Relaxed point defects in V5Ga2C3 (R-3m)

Each is one defect in a periodic cell, named by the atoms that it adds and removes. Nearby atoms may have rearranged, and its site needn't be the most stable one. Unless it was free, the lattice is the bulk crystal's, which may come from another functional.

Be in place of one C atom (BeC26Ga18V45), relaxed in r2SCAN:
90
Lattice="-2.9192 3.3708 15.1814 -7.2979 -4.2135 15.1814 -1.4596 -0.8427 30.3628" pbc="T T T"
V -2.917 -1.684 6.498
V -1.46 0.839 6.497
C -1.46 -0.843 7.596
Ga -2.922 -1.687 10.785
Ga -1.455 0.841 10.787
V -4.378 -2.528 12.892
V -2.922 -0.005 12.88
C -5.839 -3.371 13.944
C -4.379 -0.843 13.943
C -1.463 -0.845 13.949
C -2.921 1.686 13.935
V -1.515 0.874 15.139
V -7.295 -4.212 15.18
V -2.917 -1.684 15.176
V -4.379 0.84 15.18
C -4.378 -2.528 16.408
C -2.922 -0.001 16.411
V -5.833 -3.367 17.472
V -4.379 -0.851 17.471
V -1.549 -0.895 17.528
V -2.916 1.683 17.466
Ga -7.294 -4.211 19.575
Ga -5.814 -1.699 19.596
Ga -2.943 -1.699 19.596
Ga -4.379 0.839 19.575
V -5.84 -3.372 21.686
V -7.296 -0.844 21.669
V -4.379 -0.841 21.686
V -1.462 -0.844 21.669
V -2.922 1.687 21.679
C -7.299 -2.527 22.774
C -4.379 -2.528 22.779
C -5.84 0 22.775
C -2.918 0.001 22.774
V -7.298 -4.214 23.872
V -5.841 -1.685 23.874
V -2.917 -1.684 23.872
V -4.378 0.843 23.873
Ga -5.843 -3.374 25.97
Ga -7.3 -0.841 25.966
Ga -4.378 -0.843 25.965
Ga -1.459 -0.842 25.964
Ga -2.918 1.69 25.969
V -7.297 -4.213 28.091
V -8.754 -1.679 28.062
V -5.84 -1.679 28.062
V -2.919 -1.685 28.065
V -4.384 0.842 28.061
C -7.298 -2.524 29.13
C -4.377 -2.527 29.116
C -5.839 0 29.125
C -2.92 -0.002 29.116
V -5.783 -3.339 30.32
V -2.919 1.621 30.32
V -7.298 -0.845 30.357
V -4.381 -0.841 30.362
Be -7.298 -4.213 31.62
C -8.758 -1.682 31.592
C -5.837 -1.682 31.592
C -2.919 -1.685 31.597
C -4.381 0.841 31.592
V -4.383 -2.531 32.648
V -2.92 0.004 32.648
V -7.299 -2.425 32.709
V -5.845 0.004 32.653
Ga -8.757 -3.37 34.758
Ga -5.838 -3.371 34.758
Ga -7.298 -0.815 34.777
Ga -4.382 -0.841 34.757
V -7.298 -2.526 36.85
V -5.837 -0.001 36.867
C -7.298 -4.214 37.947
C -8.757 -1.687 37.955
C -5.839 -1.687 37.956
C -4.377 0.844 37.956
V -8.755 -3.372 39.05
V -5.84 -3.372 39.05
V -7.298 -0.845 39.055
V -4.378 -0.843 39.055
Ga -7.297 -2.531 41.148
Ga -5.839 0.001 41.146
V -8.751 -3.371 43.244
V -7.293 -0.847 43.243
C -8.754 -1.687 44.312
V -7.3 -2.527 45.539
C -8.755 -3.373 46.774
C -7.295 -0.844 46.774
V -8.668 -1.738 47.89
Ga -10.217 -2.528 49.94
V -10.217 -2.526 54.231
